Relaxed structures: P63/mmc Ti(0001) on P-3m1 PtTe2(0001)

13 cells of Ti(0001) on 7 of PtTe2(0001), with [2-750] along [5-4-10]; the film is strained by +1.2% and +1.2% in the plane and −0.7% along its normal. The learned potential PET-MAD placed the film on the substrate, for up to three pairs of terminations. DFT then relaxed up to 6 Å on each side of the interface, with the rest of the substrate held and the rest of the film rigid, and the same atoms of each slab alone.

The interface (Pt21Te42Ti65), relaxed in r2SCAN+rVV10:
128
Lattice="-2.0212 10.5025 0 -8.0849 -7.0017 0 0 0 38.4" pbc="T T F"
Te -8.089 -2.338 6.849
Te -4.047 -2.338 6.849
Te -6.068 1.163 6.849
Te -2.026 1.163 6.849
Te -8.089 4.663 6.849
Te -4.047 4.663 6.849
Te -2.026 8.164 6.849
Pt -6.067 -3.506 8.231
Pt -8.088 -0.005 8.231
Pt -4.046 -0.005 8.231
Pt -6.067 3.496 8.231
Pt -2.025 3.496 8.231
Pt -4.046 6.997 8.231
Pt -2.025 10.498 8.231
Te -8.089 -4.672 9.59
Te -6.068 -1.171 9.59
Te -2.026 -1.171 9.59
Te -8.089 2.33 9.59
Te -4.047 2.33 9.59
Te -6.068 5.831 9.59
Te -2.026 5.831 9.59
Te -8.085 -2.334 12.239
Te -4.042 -2.334 12.239
Te -6.064 1.167 12.239
Te -2.021 1.167 12.239
Te -8.085 4.668 12.239
Te -4.042 4.668 12.239
Te -2.021 8.169 12.239
Pt -6.064 -3.501 13.602
Pt -8.085 0 13.602
Pt -4.042 0 13.602
Pt 0 0 13.602
Pt -6.064 3.501 13.602
Pt -2.021 3.501 13.602
Pt -4.042 7.002 13.602
Te -8.085 -4.668 14.965
Te -6.064 -1.167 14.965
Te -2.021 -1.167 14.965
Te -8.085 2.334 14.965
Te -4.042 2.334 14.965
Te -6.064 5.835 14.965
Te -2.021 5.835 14.965
Te -4.088 -2.301 17.436
Te -1.999 1.199 17.42
Te -2.038 8.147 17.414
Te -8.099 -2.327 17.565
Te -6.09 1.168 17.555
Te -8.082 4.691 17.553
Te -4.056 4.67 17.559
Pt -4.028 0.013 18.788
Pt -0.019 -0.017 18.772
Pt -4.063 7.03 18.787
Pt -6.071 -3.474 18.875
Pt -8.114 -0.003 18.863
Pt -6.073 3.502 18.884
Pt -2.025 3.499 18.87
Te -2.031 -1.158 20.197
Te -8.128 -4.748 20.409
Te -6.003 -1.154 20.425
Te -8.19 2.278 20.352
Te -3.975 2.294 20.354
Te -6.075 5.947 20.362
Te -2.075 5.904 20.409
Ti -0.406 -0.334 22.35
Ti -3.485 -0.167 22.388
Ti -4.114 7.578 22.378
Ti -8.054 -2.306 22.615
Ti -9.23 0.444 22.64
Ti -1.778 2.311 22.64
Ti -5.09 -2.663 22.659
Ti -6.74 -4.94 22.757
Ti -6.427 0.16 22.777
Ti -2.914 4.878 22.784
Ti -4.678 2.542 22.901
Ti -7.568 2.859 22.868
Ti -5.857 5.206 22.897
Ti -3.493 -1.884 24.716
Ti -1.882 0.533 24.707
Ti -2.625 8.442 24.704
Ti -9.121 3.805 24.837
Ti -8.278 -3.97 24.857
Ti -6.513 -1.655 24.865
Ti -4.726 0.722 24.857
Ti -1.3 5.725 24.861
Ti -4.26 6.065 24.859
Ti -5.281 -4.278 24.969
Ti -7.745 1.112 24.958
Ti -3.073 3.267 24.974
Ti -6.044 3.532 25.044
Ti -6.81 -4.997 27.172
Ti -5.1 -2.573 27.172
Ti -8.054 -2.304 27.172
Ti -3.389 -0.149 27.172
Ti -6.343 0.12 27.172
Ti -9.298 0.389 27.172
Ti -1.679 2.274 27.172
Ti -4.633 2.544 27.172
Ti -7.587 2.813 27.172
Ti -2.923 4.967 27.172
Ti -5.877 5.237 27.172
Ti -4.167 7.66 27.172
Ti -2.457 10.084 27.172
Ti -5.256 -4.279 29.515
Ti -8.21 -4.01 29.515
Ti -3.545 -1.856 29.515
Ti -6.5 -1.586 29.515
Ti -1.835 0.568 29.515
Ti -4.789 0.837 29.515
Ti -7.743 1.107 29.515
Ti -3.079 3.261 29.515
Ti -6.033 3.53 29.515
Ti -8.987 3.8 29.515
Ti -1.369 5.685 29.515
Ti -4.323 5.954 29.515
Ti -2.612 8.378 29.515
Ti -6.821 -4.995 31.669
Ti -5.111 -2.571 31.669
Ti -8.065 -2.302 31.669
Ti -3.401 -0.148 31.669
Ti -6.355 0.122 31.669
Ti -9.309 0.391 31.669
Ti -1.69 2.276 31.669
Ti -4.644 2.546 31.669
Ti -7.599 2.815 31.669
Ti -2.934 4.969 31.669
Ti -5.888 5.239 31.669
Ti -4.178 7.662 31.669
Ti -2.468 10.086 31.669

The strained slab of P63/mmc Ti(0001) alone (Ti65), relaxed in r2SCAN+rVV10:
65
Lattice="-2.0212 10.5025 0 -8.0849 -7.0017 0 0 0 22.4" pbc="T T F"
Ti -6.786 -4.986 6.732
Ti -5.076 -2.562 6.732
Ti -8.03 -2.293 6.732
Ti -3.366 -0.139 6.732
Ti -6.32 0.131 6.732
Ti -9.274 0.4 6.732
Ti -1.655 2.285 6.732
Ti -4.609 2.555 6.732
Ti -7.564 2.824 6.732
Ti -2.899 4.978 6.732
Ti -5.853 5.247 6.732
Ti -4.143 7.671 6.732
Ti -2.433 10.095 6.732
Ti -5.228 -4.271 8.862
Ti -8.182 -4.001 8.862
Ti -3.518 -1.847 8.862
Ti -6.472 -1.578 8.862
Ti -1.808 0.577 8.862
Ti -4.762 0.846 8.862
Ti -7.716 1.115 8.862
Ti -3.052 3.27 8.862
Ti -6.006 3.539 8.862
Ti -8.96 3.808 8.862
Ti -1.341 5.693 8.862
Ti -4.295 5.963 8.862
Ti -2.585 8.386 8.862
Ti -6.787 -4.996 11.196
Ti -5.076 -2.573 11.196
Ti -8.03 -2.303 11.196
Ti -3.366 -0.149 11.196
Ti -6.32 0.12 11.196
Ti -9.274 0.39 11.196
Ti -1.656 2.275 11.196
Ti -4.61 2.544 11.196
Ti -7.564 2.813 11.196
Ti -2.9 4.968 11.196
Ti -5.854 5.237 11.196
Ti -4.144 7.661 11.196
Ti -2.433 10.084 11.196
Ti -5.232 -4.279 13.539
Ti -8.186 -4.01 13.539
Ti -3.522 -1.855 13.539
Ti -6.476 -1.586 13.539
Ti -1.812 0.568 13.539
Ti -4.766 0.838 13.539
Ti -7.72 1.107 13.539
Ti -3.056 3.261 13.539
Ti -6.01 3.531 13.539
Ti -8.964 3.8 13.539
Ti -1.345 5.685 13.539
Ti -4.3 5.954 13.539
Ti -2.589 8.378 13.539
Ti -6.798 -4.995 15.693
Ti -5.088 -2.571 15.693
Ti -8.042 -2.302 15.693
Ti -3.377 -0.147 15.693
Ti -6.331 0.122 15.693
Ti -9.286 0.391 15.693
Ti -1.667 2.276 15.693
Ti -4.621 2.546 15.693
Ti -7.575 2.815 15.693
Ti -2.911 4.97 15.693
Ti -5.865 5.239 15.693
Ti -4.155 7.662 15.693
Ti -2.445 10.086 15.693
